Relaxed structures: amorphous Si65Mg30B5 oxynitride with 44% N

A learned potential made each cell by melting and quenching, and DFT then relaxed it at 0 K.

A cell of the glass, with its volume free (B2Mg13N26O33Si28), relaxed in r2SCAN+rVV10:
102
Lattice="10.5589 0 0 0 10.5589 0 0 0 10.5589" pbc="T T T"
N 4.036 6.378 0.038
Mg 2.492 4.354 0.144
O 9.491 6.345 0.077
Si 9.499 3.239 0.322
Si 5.418 5.328 0.25
O 5.006 9.011 0.286
Si 8.04 6.822 0.635
O 7.886 8.46 0.586
O 7.244 0.532 0.781
O 10.195 1.96 0.886
N 3.086 2.486 1.082
N 2.345 8.328 1.35
O 8.687 3.96 1.533
Si 3.33 6.97 1.459
O 3.864 0.006 1.925
O 2.394 5.594 1.875
Si 4.849 9.233 1.864
N 5.556 4.997 2.027
Mg 9.919 0.636 2.164
Si 3.883 1.636 2.33
N 7.819 6.456 2.26
Si 6.814 0.783 2.398
N 5.671 2.112 2.431
N 4.683 7.542 2.447
Si 8.663 5.02 2.766
Si 6.128 6.544 2.776
Si 1.572 8.638 2.782
O 0.003 9.302 2.819
N 6.137 9.795 2.839
O 8.203 1.119 3.112
Si 5.968 3.72 3.164
N 10.302 5.211 3.203
Si 1.407 5.64 3.227
O 1.648 7.195 3.662
O 3.261 1.685 3.797
N 7.536 4.234 3.872
O 0.2 1.039 3.962
N 2.084 9.563 4.121
B 0.243 4.337 4.313
O 6.456 7.243 4.263
Si 6.259 8.951 4.331
Si 0.489 10.058 4.326
O 5.013 3.849 4.486
N 1.68 4.596 4.52
Mg 1.614 2.442 4.59
Mg 8.939 1.954 4.706
O 10.266 3.255 4.821
O 7.678 9.544 4.807
Mg 3.146 7.82 5.017
Mg 3.339 0.167 5.179
N 4.951 8.984 5.384
Si 7.798 4.473 5.617
O 10.126 9.704 5.606
O 9.036 5.58 5.691
O 3.915 5.987 5.688
Si 4.851 4.648 5.917
Si 8.611 9.375 6.121
O 2.458 1.564 6.234
O 8.114 2.987 6.223
Mg 6.358 7.097 6.412
N 6.442 5.081 6.509
Mg 2.004 5.434 6.532
Si 9.556 6.728 6.809
N 8.334 7.913 6.831
N 2.78 9.088 6.791
N 0.675 7.106 6.88
O 8.064 0.166 6.965
Si 4.438 9.005 7.042
N 4.195 3.579 7.15
O 1.258 3.656 7.237
Si 2.746 2.707 7.292
O 5.302 10.366 7.494
Si 1.483 8.408 7.658
Si 6.762 0.221 7.976
Mg 8.575 2.318 7.981
O 9.19 5.792 8.123
N 4.909 7.684 8.06
O 0.452 9.505 8.329
N 3.121 5.366 8.403
B 4.149 4.377 8.465
O 6.838 1.661 8.64
N 10.381 1.654 8.563
Mg 6.95 4.77 8.606
Si 0.794 3.011 8.723
Si 3.628 6.845 8.939
N 2.429 2.555 8.994
O 2.368 7.925 9.074
O 7.212 9.679 9.124
Si 0.233 0.219 9.314
N 8.528 3.769 9.538
Si 9.604 5.149 9.511
N 5.13 4.11 9.58
Mg 6.113 8.066 9.621
O 4.148 0.717 9.846
Mg 5.553 2.099 10.019
N 0.412 4.184 9.99
O 1.633 0.318 10.244
N 6.779 6.215 10.226
Si 2.834 1.535 10.272
Mg 3.102 9.466 10.323
O 9.596 10.248 10.363
Si 8.036 9.922 10.513

A cell of the glass, with its volume free (B2Mg13N26O33Si28), relaxed in r2SCAN+rVV10:
102
Lattice="10.6278 0 0 0 10.6278 0 0 0 10.6278" pbc="T T T"
O 2.35 6.386 0.226
Si 6.374 0.238 0.388
Si 3.966 6.24 0.398
B 2.86 2.764 0.46
N 4.639 10.412 0.497
O 4.561 7.702 0.637
Si 7.459 2.914 0.751
Si 1.382 5.199 0.804
N 1.892 3.617 0.95
O 6.557 6.053 0.878
O 2.926 1.496 0.952
Mg 0.931 9.394 0.957
O 8.865 2.073 1.145
O 9.479 9.858 1.292
N 10.582 7.518 1.367
Si 8.97 8.238 1.388
O 4.338 5.252 1.645
Si 3.595 0.227 1.805
N 7.081 0.235 1.9
Si 8.677 0.625 1.946
Si 5.938 5.106 2.045
N 6.539 3.533 2.085
N 2.37 9.813 2.199
N 1.203 5.377 2.477
O 8.042 7.792 2.607
Si 1.657 3.671 2.691
O 4.523 0.683 3.049
Si 0.305 6.726 3.101
O 0.428 2.795 3.328
O 9.268 0.799 3.442
Mg 4.841 2.547 3.393
Mg 6.102 10.294 3.539
N 2.872 2.962 3.597
N 6.239 5.762 3.624
Si 7.018 7.327 3.826
Si 1.88 9.457 3.758
N 0.841 8.112 3.854
O 5.818 8.397 3.857
N 9.936 5.849 4.219
Mg 7.132 3.835 4.326
O 1.367 0.397 4.489
O 7.063 1.909 4.509
Si 1.808 2.088 4.629
O 3.561 6.272 4.585
Mg 10.268 3.902 4.682
Si 8.34 0.961 4.784
Si 4.913 5.471 4.879
O 7.663 10.081 4.873
O 5.132 3.828 5.001
N 2.933 9.183 5.091
Mg 2.027 7.256 5.27
N 7.866 7.37 5.347
Mg 4.667 8.073 5.422
Si 9.063 6.124 5.636
O 0.987 2.996 5.752
O 2.969 1.448 5.855
N 8.45 4.352 5.983
Si 7.542 8.958 6.113
Si 2.348 10.489 6.064
N 9.259 1.399 6.163
O 5.444 6.186 6.214
Mg 4.312 2.737 6.607
N 5.953 9.077 6.714
Si 8.863 2.917 7.029
O 9.884 6.515 7.038
N 0.89 10.38 7.079
Si 9.76 0.019 7.192
O 1.576 7.232 7.166
N 8.73 9.327 7.234
Mg 6.606 5.172 7.343
O 3.313 10.031 7.389
Mg 1.36 3.099 7.632
O 3.032 4.032 7.736
B 0.334 7.07 7.665
Si 4.959 9.941 7.719
O 7.663 2.28 7.885
N 5.161 0.938 8.157
N 10.03 3.472 8.19
N 5.563 3.622 8.178
Mg 2.387 8.551 8.439
Si 0.972 0.314 8.728
Si 6.26 2.135 8.661
O 9.972 0.517 8.803
O 7.175 6.36 8.751
Mg 7.809 8.407 8.82
O 1.864 1.641 8.875
Si 4.148 4.15 8.888
O 4.398 8.757 8.927
O 0.231 7.535 9.019
Mg 3.613 0.984 9.594
Si 9.639 4.095 9.633
O 4.379 5.599 9.596
O 1.602 9.845 9.778
O 3.785 3.053 10.1
N 6.701 9.433 10.109
N 6.594 1.835 10.335
N 0.045 5.227 10.349
Si 7.55 5.95 10.257
N 8.122 4.278 10.375
Si 10.259 6.88 10.391
Si 5.116 8.936 10.388
N 8.611 7.326 10.539

A cell of the glass, with its volume free (B2Mg13N26O33Si28), relaxed in r2SCAN+rVV10:
102
Lattice="10.667 0 0 0 10.667 0 0 0 10.667" pbc="T T T"
Si 5.68 0.349 0.105
Si 8.053 6.814 0.212
O 8.932 8.239 0.358
O 4.927 5.092 0.536
Si 0.436 0.376 0.617
N 4.227 1.1 0.706
Si 9.757 2.427 0.78
N 5.239 9.503 0.88
O 6.897 1.004 1.022
Si 3.375 4.966 0.989
O 0.49 7.053 1.077
Si 3.59 10.137 1.119
Mg 8.501 10.414 1.113
N 0.706 1.912 1.337
Si 10.136 8.225 1.486
N 3.032 3.533 1.735
O 8.033 6.123 1.739
N 0.004 9.813 1.708
Mg 2.085 8.025 1.768
Si 4.19 2.244 2.012
O 3.118 6.305 1.987
N 8.716 2.471 2.11
Si 5.969 8.845 2.259
N 7.571 9.185 2.299
Si 7.146 1.942 2.419
O 5.509 7.269 2.358
Si 1.819 2.55 2.453
N 2.88 9.728 2.581
N 5.668 2.789 2.656
Si 4.325 6.516 3.138
O 9.697 8.022 3.118
N 3.092 1.602 3.167
Si 8.096 5.749 3.397
O 4.652 5.041 3.593
O 9.646 5.341 3.732
Si 8.266 8.679 3.682
O 5.548 9.421 3.73
O 7.165 1.033 3.787
O 0.922 3.068 3.757
Mg 9.406 3.362 3.826
Si 2.777 0.087 3.94
Mg 0.179 9.775 3.862
Si 5.719 3.9 4.05
N 7.325 4.414 4.052
O 1.214 8.137 4.232
N 7.723 7.244 4.449
N 3.806 7.447 4.436
N 1.278 0.508 4.709
Mg 10.496 6.74 4.699
O 8.756 9.91 4.732
Si 4.657 8.86 4.933
Si 1.416 2.117 5.084
Si 2.271 7.298 5.128
Si 7.901 0.692 5.192
O 1.606 5.819 5.157
O 3.674 10.114 5.212
N 8.823 2.076 5.532
O 2.834 2.619 5.703
N 5.399 3.549 5.709
Si 7.028 7.344 6.01
O 5.658 8.242 6.092
O 0.51 2.994 6.199
Mg 7.401 3.7 6.158
O 6.875 0.311 6.424
Mg 1.762 4.504 6.563
Si 4.139 2.905 6.664
O 7.015 5.858 6.663
O 2.334 7.843 6.659
Si 9.722 2.584 6.865
N 10.226 7.501 6.929
O 7.926 8.121 7.172
O 4.713 1.585 7.442
O 9.097 4.037 7.391
Mg 5.309 5.177 7.383
B 9.347 8.545 7.42
N 3.514 4.15 7.691
Mg 8.876 6.023 7.742
Si 1.118 7.369 7.677
Si 6.243 1.077 7.802
O 10.158 1.57 8.019
O 7.23 2.33 8.05
N 1.342 5.765 8.199
N 9.322 9.645 8.294
Si 2.932 5.366 8.762
N 4.297 6.425 8.929
O 1.291 8.331 8.946
Mg 7.405 9.053 8.883
Si 10.139 0.262 8.982
O 6.447 4.709 9.076
Mg 8.114 3.668 9.219
N 6.122 10.647 9.167
O 8.969 6.021 9.747
B 1.76 9.346 9.726
N 1.021 10.584 9.738
Si 5.615 5.839 9.88
Mg 4.583 8.274 9.899
Mg 0.246 5.49 10.21
N 6.574 7.247 10.165
O 2.38 5.092 10.367
N 9.548 0.911 10.529
O 9.775 3.695 10.452
N 2.839 9.107 10.628

A cell of the glass, with its volume free (B2Mg13N26O33Si28), relaxed in r2SCAN+rVV10:
102
Lattice="10.549 0 0 0 10.549 0 0 0 10.549" pbc="T T T"
Si 1.322 0.746 0.163
Si 8.972 0.289 0.309
N 8.338 9.239 0.303
N 7.675 1.457 0.63
O 9.499 4.4 0.648
O 0.31 6.646 0.729
O 4.591 4.599 0.825
Mg 1.68 8.029 0.76
O 4.827 10.363 0.885
Si 4.917 8.705 1.147
N 10.393 0.765 1.17
N 2.582 1.339 1.246
Si 9.74 5.777 1.506
O 8.293 6.31 1.944
N 3.243 8.846 1.949
Si 3.62 0.083 1.95
Mg 7.989 8.2 1.964
O 1.682 4.008 2.105
Si 7.365 2.082 2.215
N 6.415 3.493 2.334
Si 4.793 4.081 2.342
O 6.008 8.704 2.43
Si 2.255 2.514 2.516
Si 10.247 1.3 2.817
O 3.746 3.038 2.967
O 10.38 5.441 3.045
O 2.273 6.525 2.955
O 9.791 8.094 3.026
N 8.879 2.337 3.05
Si 1.424 5.157 3.236
O 6.624 1.018 3.298
B 6.542 4.487 3.395
N 5.278 5.263 3.445
Si 2.9 7.998 3.431
N 3.97 0.416 3.554
N 1.145 1.757 3.57
O 9.792 10.544 3.825
Mg 8.791 6.447 3.976
Si 5.906 8.615 4.129
Si 10.468 9.007 4.123
N 4.403 7.63 4.223
N 7.576 4.574 4.327
O 7.419 8.012 4.294
N 1.655 8.85 4.325
Si 5.342 0.801 4.427
B 5.064 6.329 4.384
Mg 2.306 0.277 4.624
Si 8.622 3.211 4.57
O 1.841 4.623 4.716
Mg 7.996 0.343 4.758
N 6.001 9.956 5.235
O 9.948 3.769 5.254
O 5.836 6.319 5.52
O 9.928 8.744 5.647
N 5.189 1.986 5.7
N 7.88 2.154 5.657
Mg 0.595 2.303 5.668
Si 7.159 5.367 5.85
O 2.432 1.638 5.979
N 8.548 6.186 6.128
Mg 1.132 7.955 6.226
Si 2.035 4.729 6.35
Mg 8.173 8.072 6.276
Si 3.755 2.321 6.605
Si 6.582 2.572 6.624
N 3.58 4.144 6.68
O 1.316 6.107 6.798
O 10.017 1.216 6.926
N 6.351 4.278 6.912
Mg 9.886 5.04 6.952
O 1.017 3.631 7.156
Si 4.869 4.915 7.523
O 1.575 9.254 7.515
Mg 5.569 9.928 7.496
O 4.774 6.494 7.922
O 7.411 8.834 7.869
Si 8.862 1.692 8.016
O 4.093 1.738 8.06
Mg 0.433 0.084 8.224
N 7.124 1.899 8.153
O 4.041 8.989 8.408
Si 0.73 3.138 8.796
N 9.513 3.129 8.764
O 9.613 5.65 8.887
Si 2.399 8.933 8.881
O 4.669 4.27 9.01
N 9.036 0.294 9.097
Si 4.259 7.425 9.197
N 1.321 1.659 9.278
Si 7.778 9.536 9.275
O 6.308 10.408 9.38
O 1.678 4.199 9.55
Mg 0.984 6.002 9.518
N 2.547 7.325 9.47
Mg 3.289 2.656 9.584
Si 8.862 4.45 9.692
Si 6.591 1.424 9.78
O 7.203 4.463 9.927
N 1.582 9.737 10.134
Si 5.671 4.067 10.255
O 5.424 2.416 10.367
N 5.24 7.616 10.52

A cell of the glass, with its volume free (B2Mg13N26O33Si28), relaxed in r2SCAN+rVV10:
102
Lattice="10.5163 0 0 0 10.5163 0 0 0 10.5163" pbc="T T T"
N 3.068 6.931 0.038
O 9.226 3.409 0.066
Mg 4.599 3.3 0.553
Si 3.938 8.245 0.575
Si 7.836 3.769 0.8
Si 4.252 0.697 0.886
O 0.247 1.59 0.974
N 8.001 5.501 1.047
Si 2.641 5.599 0.979
N 3.148 9.802 0.979
Si 9.797 0.28 1.077
O 8.175 0.625 1.113
Mg 0.265 3.552 1.251
N 3.145 1.88 1.433
O 5.709 0.931 1.642
O 3.918 4.811 1.61
Mg 0.569 7.852 1.882
N 1.521 5.735 2.222
N 4.44 8.125 2.225
Si 7.17 1.224 2.283
N 7.643 2.895 2.334
N 10.26 9.722 2.264
N 7.197 7.643 2.474
Si 8.154 6.338 2.559
Si 3.26 9.291 2.712
Si 2.79 1.51 3.06
O 9.756 6.619 3.066
Si 5.759 7.741 3.147
B 0.11 0.041 3.317
N 10.109 3.905 3.263
O 1.975 8.501 3.264
O 1.277 0.83 3.42
Si 0.417 5.413 3.448
Mg 3.117 4.901 3.494
N 3.868 0.15 3.563
Si 8.431 3.661 3.661
O 7.715 5.199 3.711
N 6.986 0.387 3.777
N 2.695 2.866 4.032
O 9.718 0.482 4.307
Si 5.355 0.468 4.456
Mg 0.488 2.406 4.46
N 5.302 7.38 4.694
O 5.209 2.039 4.835
O 4.583 4.548 4.796
Si 8.266 10.259 4.765
N 1.377 5.63 4.907
O 8.178 8.711 4.95
Mg 6.253 5.503 5.041
Mg 1.72 7.693 5.004
O 8.149 3.003 5.053
Si 3.97 3.075 5.11
Si 4.838 8.379 5.94
N 5.404 10.043 5.886
Mg 8.943 7.422 6.05
O 0.199 8.354 5.998
O 3.152 8.707 5.967
O 8.201 0.375 6.328
N 0.706 3.143 6.288
Si 0.898 4.81 6.361
O 1.858 0.614 6.558
Mg 7.674 2.31 6.735
N 3.442 2.876 6.749
O 10.005 5.636 6.693
N 7.467 5.989 6.716
Si 1.855 2.187 7.065
Si 2.563 9.76 7.161
B 0.226 8.77 7.288
N 5.151 7.571 7.431
Si 5.383 0.252 7.472
O 5.428 4.639 7.542
Si 8.689 5.164 7.581
N 5.839 1.897 7.699
Si 6.097 6.123 7.728
Si 4.72 3.187 7.843
O 8.62 3.597 7.81
Si 8.248 10.198 7.844
O 1.764 5.117 7.894
N 9.396 8.878 7.997
O 3.885 10.263 7.973
N 1.444 8.897 8.051
N 6.629 9.783 8.324
O 8.487 1.059 8.682
N 1.477 2.374 8.776
Si 5.898 8.286 8.843
Mg 9.787 2.506 8.959
Si 2.186 3.907 9.024
O 8.968 5.862 9.041
Mg 1.76 7.133 9.055
O 3.832 3.691 9.206
N 6.496 6.716 9.293
Mg 6.679 1.428 9.657
Si 9.768 8.602 9.714
O 4.694 1.207 9.961
O 5.079 8.805 10.114
Si 7.947 6.501 10.157
O 10.152 10.12 10.154
O 0.347 7.595 10.326
O 8.388 8.07 10.416
Mg 1.813 0.995 10.458
O 6.535 3.285 10.469
O 1.745 4.515 10.48

A cell of the glass, with its volume free (B3Mg12N25O33Si27), relaxed in r2SCAN+rVV10:
100
Lattice="10.5271 0 0 0 10.5271 0 0 0 10.5271" pbc="T T T"
O 3.578 0.43 0.088
O 3.095 2.959 0.112
Si 2.253 4.677 0.135
Si 0.319 10.286 0.06
O 9.147 3.088 0.258
O 5.634 4.449 0.286
N 0.87 1.358 0.444
Si 2.584 1.548 0.69
O 6.364 2.03 0.747
Mg 7.4 3.694 0.743
O 7.909 5.557 0.662
O 0.875 4.117 0.781
Si 4.646 5.629 0.843
O 9.938 6.979 0.818
Mg 4.372 9.147 0.938
Si 0 2.754 0.979
Si 0.952 7.433 0.97
N 1.19 9.168 1.006
O 3.303 4.99 1.439
N 5.368 7.026 1.479
Mg 8.033 9.261 1.558
Si 8.868 6.205 1.794
O 5.949 10.054 1.792
Si 6.603 1.026 1.936
O 2.748 1.583 2.337
O 8.088 0.603 2.401
N 7.974 7.464 2.649
N 1.218 7.437 2.7
Si 1.673 9.162 2.673
N 0.057 2.484 2.757
Si 6.342 6.987 2.84
N 3.397 9.157 3.036
N 9.457 5.273 3.102
O 5.793 1.675 3.23
Si 1.46 1.496 3.339
Mg 9.493 0.723 3.63
O 6.208 5.501 3.601
Mg 5.029 10.307 3.633
N 0.913 10.413 3.58
Si 10.382 3.995 3.664
Si 1.727 6.29 3.816
N 1.469 4.629 3.888
O 3.372 6.45 4.013
N 5.697 8.123 4.126
Si 3.935 7.975 4.154
N 4.196 3.719 4.448
Mg 9.333 6.981 4.418
Si 5.215 2.313 4.636
Si 5.493 4.762 4.844
N 2.033 2.046 4.85
Si 2.539 3.714 4.866
O 8.527 9.049 4.869
O 9.862 3.342 5.092
O 0.91 6.972 5.148
O 6.393 3.359 5.302
Si 6.981 8.347 5.256
N 4.78 0.902 5.41
Mg 2.46 10.384 5.439
O 8.707 1.017 5.489
O 3.227 8.391 5.583
O 7.58 6.917 5.854
O 5.373 5.688 6.164
Si 8.321 10.091 6.236
Si 9.523 2.311 6.293
Si 1.799 7.793 6.322
N 6.75 9.505 6.449
N 2.171 3.875 6.548
N 1.134 9.269 6.605
Si 1.881 2.17 6.67
N 0.336 1.508 7.006
Si 4.549 0.819 7.114
Si 6.591 6.318 7.141
O 8.594 3.004 7.343
O 2.222 6.597 7.328
N 2.901 1.057 7.381
Mg 6.727 3.35 7.354
O 4.645 9.756 7.647
Si 0.332 10.353 7.56
Si 1.638 5.071 7.712
N 9.182 9.999 7.676
B 6.013 9.17 7.797
O 0.067 5.123 7.885
O 6.08 7.661 7.964
N 5.59 1.759 8.157
N 7.173 5.189 8.192
Mg 9.064 4.399 8.683
B 6.575 0.888 8.768
N 6.657 9.937 8.937
Mg 3.02 10.019 8.896
O 2.382 4.503 9.029
O 0.977 10.136 9.059
O 7.816 1.376 9.16
Si 8.337 10.307 9.172
O 4.273 6.228 9.843
Mg 6.512 6.198 9.826
O 3.458 8.43 9.874
B 3.179 7.122 9.981
Mg 4.917 2.658 10.052
N 1.965 6.531 10.499
N 9.208 9.893 10.526
